Relaxed crystal structures

TiNbN2 (P4/nmm), relaxed in r2SCAN:
{"group": "P4/nmm", "origin": 2, "cell": {"a": 3.055, "c": 8.697}, "sites": [["Nb", "2c", 0.25, 0.25, 0.1192], ["N", "2c", 0.25, 0.25, 0.3765], ["Ti", "2c", 0.25, 0.25, 0.6166], ["N", "2c", 0.25, 0.25, 0.8614]]}

Ti3WN5 (Cmmm), relaxed in r2SCAN:
{"group": "Cmmm", "cell": {"a": 4.184, "b": 21.342, "c": 4.089}, "sites": [["Ti", "2a", 0, 0, 0], ["Ti", "2c", 0.5, 0, 0.5], ["N", "2b", 0.5, 0, 0], ["N", "2d", 0, 0, 0.5], ["N", "4i", 0, 0.1018, 0], ["N", "4j", 0, 0.4035, 0.5], ["Ti", "4i", 0, 0.3931, 0], ["Ti", "4j", 0, 0.1083, 0.5], ["W", "4i", 0, 0.2049, 0], ["N", "4i", 0, 0.2994, 0], ["N", "4j", 0, 0.1989, 0.5]]}

Ti3TaN5 (Cmmm), relaxed in r2SCAN:
{"group": "Cmmm", "cell": {"a": 4.222, "b": 21.733, "c": 4.115}, "sites": [["Ti", "2a", 0, 0, 0], ["Ti", "2c", 0.5, 0, 0.5], ["N", "2b", 0.5, 0, 0], ["N", "2d", 0, 0, 0.5], ["N", "4i", 0, 0.1006, 0], ["N", "4j", 0, 0.4055, 0.5], ["Ti", "4i", 0, 0.395, 0], ["Ti", "4j", 0, 0.1059, 0.5], ["Ta", "4i", 0, 0.2046, 0], ["N", "4i", 0, 0.2987, 0], ["N", "4j", 0, 0.1904, 0.5]]}

CaHf2Ti2N5 (C2/m), relaxed in r2SCAN:
{"group": "C2/m", "cell": {"a": 22.53, "b": 3.139, "c": 6.363, "beta": 97.3}, "sites": [["Hf", "2a", 0, 0, 0], ["Hf", "2c", 0, 0, 0.5], ["N", "4i", 0.5002, 0, 0.2487], ["Hf", "4i", 0.6038, 0, 0.302], ["Ti", "4i", 0.6033, 0, 0.7864], ["N", "4i", 0.098, 0, 0.0431], ["N", "4i", 0.1012, 0, 0.5496], ["Ca", "4i", 0.2024, 0, 0.0938], ["Ti", "4i", 0.2003, 0, 0.5928], ["N", "4i", 0.7015, 0, 0.3688], ["N", "4i", 0.6926, 0, 0.8113]]}

Ti3WN5 (P3m1), relaxed in r2SCAN:
{"group": "P3m1", "cell": {"a": 2.962, "c": 11.329}, "sites": [["W", "1b", "1/3", "2/3", 0], ["N", "1a", 0, 0, 0.1131], ["Ti", "1c", "2/3", "1/3", 0.2377], ["N", "1b", "1/3", "2/3", 0.3377], ["Ti", "1a", 0, 0, 0.447], ["N", "1c", "2/3", "1/3", 0.5571], ["Ti", "1b", "1/3", "2/3", 0.664], ["N", "1a", 0, 0, 0.7666], ["N", "1a", 0, 0, 0.8895]]}

Ti3WN5 (R3m), relaxed in r2SCAN:
{"group": "R3m", "cell": {"a": 2.975, "c": 37.724}, "sites": [["N", "3a", 0, 0, 0.9672], ["W", "3a", 0, 0, 0.329], ["N", "3a", 0, 0, 0.0327], ["Ti", "3a", 0, 0, 0.7335], ["N", "3a", 0, 0, 0.4316], ["Ti", "3a", 0, 0, 0.1315], ["N", "3a", 0, 0, 0.8282], ["Ti", "3a", 0, 0, 0.5357], ["N", "3a", 0, 0, 0.2227]]}

Ti3Nb2N6 (Cmmm), relaxed in r2SCAN:
{"group": "Cmmm", "cell": {"a": 4.267, "b": 12.962, "c": 4.182}, "sites": [["Ti", "2a", 0, 0, 0], ["N", "2b", 0.5, 0, 0], ["N", "2d", 0, 0, 0.5], ["N", "4i", 0, 0.1648, 0], ["N", "4j", 0, 0.3252, 0.5], ["Nb", "4i", 0, 0.3482, 0], ["Ti", "4j", 0, 0.1518, 0.5]]}

Zr2Ti3N6 (Cmmm), relaxed in r2SCAN:
{"group": "Cmmm", "cell": {"a": 4.374, "b": 13.168, "c": 4.278}, "sites": [["Ti", "2a", 0, 0, 0], ["N", "2b", 0.5, 0, 0], ["N", "2d", 0, 0, 0.5], ["N", "4i", 0, 0.1588, 0], ["N", "4j", 0, 0.3194, 0.5], ["Zr", "4i", 0, 0.3443, 0], ["Ti", "4j", 0, 0.1535, 0.5]]}

Ti3W2N6 (Cmmm), relaxed in r2SCAN:
{"group": "Cmmm", "cell": {"a": 4.209, "b": 12.855, "c": 4.136}, "sites": [["Ti", "2a", 0, 0, 0], ["N", "2b", 0.5, 0, 0], ["N", "2d", 0, 0, 0.5], ["N", "4i", 0, 0.1715, 0], ["N", "4j", 0, 0.3267, 0.5], ["W", "4i", 0, 0.3519, 0], ["Ti", "4j", 0, 0.1516, 0.5]]}

Zr2Ti3N6 (C2/m), relaxed in r2SCAN:
{"group": "C2/m", "cell": {"a": 13.016, "b": 3.074, "c": 6.221, "beta": 99.42}, "sites": [["Ti", "2a", 0, 0, 0], ["N", "4i", 0.4874, 0, 0.2138], ["Zr", "4i", 0.6473, 0, 0.3539], ["Ti", "4i", 0.665, 0, 0.8378], ["N", "4i", 0.1636, 0, 0.0859], ["N", "4i", 0.1749, 0, 0.6107]]}

Zr2Ti3N6 (P-1), relaxed in r2SCAN:
{"group": "P-1", "cell": {"a": 6.088, "b": 6.08, "c": 6.975, "alpha": 77.62, "beta": 77.29, "gamma": 89.58}, "sites": [["Ti", "1a", 0, 0, 0], ["Ti", "1e", 0.5, 0.5, 0], ["N", "2i", 0.2524, 0.2527, 0.9905], ["N", "2i", 0.7535, 0.2535, 0.9871], ["Zr", "2i", 0.1723, 0.1764, 0.3089], ["Zr", "2i", 0.6726, 0.1769, 0.311], ["Ti", "2i", 0.6767, 0.6766, 0.2948], ["Ti", "2i", 0.1736, 0.673, 0.3048], ["N", "2i", 0.9191, 0.9093, 0.3215], ["N", "2i", 0.4214, 0.4344, 0.3162], ["N", "2i", 0.4141, 0.9031, 0.3478], ["N", "2i", 0.9113, 0.4255, 0.3501]]}

Zr2Ti3N6 (C2/m), relaxed in PBEsol:
{"group": "C2/m", "cell": {"a": 13.297, "b": 3.052, "c": 6.214, "beta": 106.3}, "sites": [["Ti", "2a", 0, 0, 0], ["N", "4i", 0.5073, 0, 0.2234], ["Zr", "4i", 0.6549, 0, 0.8073], ["Ti", "4i", 0.6593, 0, 0.3323], ["N", "4i", 0.1645, 0, 0.0851], ["N", "4i", 0.1712, 0, 0.5685]]}

Ti4N5 (Cmcm), relaxed in PBEsol:
{"group": "Cmcm", "cell": {"a": 4.13, "b": 21.003, "c": 4.127}, "sites": [["Ti", "4c", 0, 0.059, 0.25], ["Ti", "4c", 0, 0.4434, 0.25], ["Ti", "4c", 0, 0.848, 0.25], ["Ti", "4c", 0, 0.2528, 0.25], ["N", "4c", 0, 0.947, 0.25], ["N", "4c", 0, 0.545, 0.25], ["N", "4c", 0, 0.1488, 0.25], ["N", "4c", 0, 0.3485, 0.25], ["N", "4c", 0, 0.7544, 0.25]]}

Ti3NbN5 (Cmcm), relaxed in PBEsol:
{"group": "Cmcm", "cell": {"a": 4.145, "b": 21.17, "c": 4.208}, "sites": [["Nb", "4c", 0, 0.0608, 0.25], ["Ti", "4c", 0, 0.4398, 0.25], ["Ti", "4c", 0, 0.8463, 0.25], ["Ti", "4c", 0, 0.2502, 0.25], ["N", "4c", 0, 0.9459, 0.25], ["N", "4c", 0, 0.545, 0.25], ["N", "4c", 0, 0.1523, 0.25], ["N", "4c", 0, 0.349, 0.25], ["N", "4c", 0, 0.7524, 0.25]]}

Ti3NbN5 (Cmcm), relaxed in r2SCAN:
{"group": "Cmcm", "cell": {"a": 4.162, "b": 21.339, "c": 4.237}, "sites": [["Nb", "4c", 0, 0.0619, 0.25], ["Ti", "4c", 0, 0.4395, 0.25], ["Ti", "4c", 0, 0.8461, 0.25], ["Ti", "4c", 0, 0.2502, 0.25], ["N", "4c", 0, 0.9453, 0.25], ["N", "4c", 0, 0.5447, 0.25], ["N", "4c", 0, 0.1523, 0.25], ["N", "4c", 0, 0.3491, 0.25], ["N", "4c", 0, 0.753, 0.25]]}

Ti2Nb2N5 (Cmcm), relaxed in PBEsol:
{"group": "Cmcm", "cell": {"a": 4.172, "b": 21.465, "c": 4.218}, "sites": [["Nb", "4c", 0, 0.0597, 0.25], ["Ti", "4c", 0, 0.442, 0.25], ["Nb", "4c", 0, 0.8486, 0.25], ["Ti", "4c", 0, 0.2509, 0.25], ["N", "4c", 0, 0.9507, 0.25], ["N", "4c", 0, 0.5456, 0.25], ["N", "4c", 0, 0.1531, 0.25], ["N", "4c", 0, 0.3485, 0.25], ["N", "4c", 0, 0.7503, 0.25]]}

Ti5Nb3N10 (Amm2), relaxed in r2SCAN:
{"group": "Amm2", "cell": {"a": 4.243, "b": 4.172, "c": 21.513}, "sites": [["Nb", "2a", 0, 0, 0.0615], ["Nb", "2a", 0, 0, 0.8465], ["Nb", "2b", 0.5, 0, 0.9381], ["Ti", "2b", 0.5, 0, 0.5595], ["Ti", "2b", 0.5, 0, 0.1521], ["Ti", "2a", 0, 0, 0.2466], ["Ti", "2b", 0.5, 0, 0.7486], ["Ti", "2a", 0, 0, 0.4413], ["N", "2a", 0, 0, 0.5438], ["N", "2a", 0, 0, 0.1513], ["N", "2b", 0.5, 0, 0.0537], ["N", "2b", 0.5, 0, 0.6485], ["N", "2b", 0.5, 0, 0.2448], ["N", "2a", 0, 0, 0.7488], ["N", "2a", 0, 0, 0.9491], ["N", "2a", 0, 0, 0.3475], ["N", "2b", 0.5, 0, 0.454], ["N", "2b", 0.5, 0, 0.8451]]}
